Relaxed point defects in CdSeAl3Sb3 (R3m)

Each is one defect in a periodic cell, named by the atoms that it adds and removes. Nearby atoms may have rearranged, and its site needn't be the most stable one. Unless it was free, the lattice is the bulk crystal's, which may come from another functional.

One interstitial H atom (Al18Cd6HSb18Se6, charge +1), loosely relaxed in r2SCAN:
49
Lattice="0 10.0563 3.5545 8.709 -5.0282 3.5545 4.3545 7.5422 -10.6636" pbc="T T T"
Se 4.414 7.51 -7.886
Al 6.579 6.283 -7.117
Al 4.464 9.942 -7.089
Cd 8.738 10.045 -7.087
Sb 11.184 6.407 -4.597
Sb 8.756 2.393 -4.454
H 9.817 5.332 -4.468
Sb 2.27 6.307 -4.462
Sb 6.479 6.384 -4.471
Sb 13.051 9.912 -4.461
Sb 4.362 10.001 -4.46
Sb 6.603 13.851 -4.453
Se 4.385 2.519 -4.318
Se 8.699 10.09 -4.304
Al 6.513 1.257 -3.545
Al 10.983 1.265 -3.538
Al 4.383 4.999 -3.545
Al 2.197 8.782 -3.522
Al 6.568 8.86 -3.517
Al 10.789 8.865 -3.513
Cd 4.37 12.574 -3.533
Al 8.736 12.587 -3.542
Cd 8.306 4.797 -3.269
Sb 2.253 1.253 -0.911
Sb 6.491 1.286 -0.907
Sb 4.383 4.95 -0.905
Sb 2.153 8.827 -0.887
Sb 6.582 8.819 -0.884
Sb 10.839 8.822 -0.886
Se 8.73 5.022 -0.655
Al 4.378 -0.05 -0.009
Cd 8.731 0.003 -0.039
Al 2.187 3.752 -0.018
Cd 4.359 7.512 0.038
Al 8.708 7.54 0.043
Al 2.236 11.327 0.003
Al 6.552 3.76 0.053
Sb 6.528 -3.752 2.648
Sb 4.407 -0.06 2.633
Sb 2.162 3.785 2.631
Se 8.788 0.014 2.736
Sb 6.612 3.793 2.685
Sb 8.73 7.47 2.671
Se 4.366 7.522 2.808
Al 6.665 -1.215 3.401
Cd 0.03 9.99 3.53
Al 8.74 2.475 3.558
Al 2.225 6.275 3.569
Al 6.522 6.294 3.56

One interstitial H atom (Al18Cd6HSb18Se6, charge -1), loosely relaxed in r2SCAN:
49
Lattice="0 10.0563 3.5545 8.709 -5.0282 3.5545 4.3545 7.5422 -10.6636" pbc="T T T"
Cd 4.387 7.605 -10.522
Se 4.508 7.645 -7.833
Al 6.539 6.404 -7.146
Al 4.459 10.013 -7.126
Sb 8.704 2.585 -4.608
Sb 6.453 6.295 -4.499
Sb 11.007 6.303 -4.473
Sb 4.368 10.071 -4.472
Sb 6.572 13.933 -4.487
Sb 2.227 6.326 -4.425
Se 4.272 2.549 -4.287
Se 8.701 10.049 -4.341
Al 8.693 12.556 -3.667
Al 4.316 4.935 -3.613
Al 2.188 8.819 -3.578
Al 6.524 8.791 -3.605
Al 10.866 8.814 -3.607
Cd 8.723 5.119 -3.537
Cd 4.388 12.632 -3.428
Al 10.087 0.799 -3.313
H 8.635 0.162 -2.783
Sb 4.353 4.995 -0.951
Sb 6.597 8.679 -0.98
Sb 10.807 8.659 -0.98
Sb 2.22 1.313 -0.945
Sb 2.114 8.908 -0.927
Sb 6.489 1.262 -0.837
Se 8.702 4.913 -0.785
Al 8.696 7.354 -0.069
Al 4.331 -0.018 -0.021
Al 2.202 3.787 0.02
Al 6.522 3.77 -0.021
Cd 4.298 7.565 0.011
Al 2.179 11.439 -0.046
Cd 8.731 0.036 0.184
Al 7.169 10.943 0.2
Sb 4.419 -0.04 2.625
Sb 6.604 3.835 2.623
Sb 8.676 7.549 2.593
Sb 2.178 3.866 2.657
Se 4.344 7.568 2.787
Se 8.742 0.009 2.903
Al 6.531 6.334 3.528
Al 2.185 6.354 3.541
Al 6.579 -1.254 3.553
Cd 4.384 2.532 3.552
Al 8.726 2.542 3.563
Sb 8.697 2.534 6.207
Sb 6.511 6.31 6.167

One interstitial H atom (Al18Cd6HSb18Se6, atomic moments summing to 0.4 μB), loosely relaxed in r2SCAN:
49
Lattice="0 10.0563 3.5545 8.709 -5.0282 3.5545 4.3545 7.5422 -10.6636" pbc="T T T"
Sb 6.457 11.39 -8.014
Se 4.451 7.377 -7.87
Al 6.581 6.27 -7.082
Al 4.591 9.767 -7.04
Sb 10.469 6.705 -4.646
Sb 6.631 13.873 -4.453
Sb 8.776 2.487 -4.436
Sb 2.229 6.339 -4.442
Sb 6.459 6.345 -4.437
Sb 4.378 10.008 -4.43
Se 4.378 2.551 -4.329
Se 8.653 10.212 -4.307
H 11.923 5.256 -4.19
Al 6.544 1.322 -3.551
Al 10.803 9.019 -3.57
Cd 4.38 12.61 -3.575
Al 10.949 1.253 -3.522
Al 4.345 5.021 -3.542
Cd 8.641 5.022 -3.454
Al 2.174 8.831 -3.534
Al 6.573 8.849 -3.518
Al 8.741 12.623 -3.522
Sb 2.232 1.347 -0.939
Sb 6.475 1.334 -0.91
Sb 4.363 5.002 -0.898
Sb 10.841 8.845 -0.93
Sb 2.141 8.869 -0.894
Sb 6.616 8.873 -0.886
Se 8.722 5.053 -0.717
Cd 0.032 0.024 0.001
Al 4.336 0.012 -0.048
Cd 8.692 0.034 0.007
Al 2.16 3.824 0.009
Al 6.557 3.818 0.03
Al 8.727 7.542 0.009
Cd 4.377 7.58 0.019
Al 2.224 11.377 -0.017
Sb 4.33 0.008 2.577
Sb 8.723 7.516 2.644
Sb 6.517 -3.669 2.675
Sb 6.601 3.833 2.674
Sb 0.03 7.506 2.652
Se 8.727 0.059 2.783
Se 4.375 7.566 2.8
Al 6.544 -1.126 3.46
Al 8.729 2.521 3.568
Cd 4.347 2.568 3.565
Al 2.228 6.332 3.575
Al 6.531 6.333 3.579
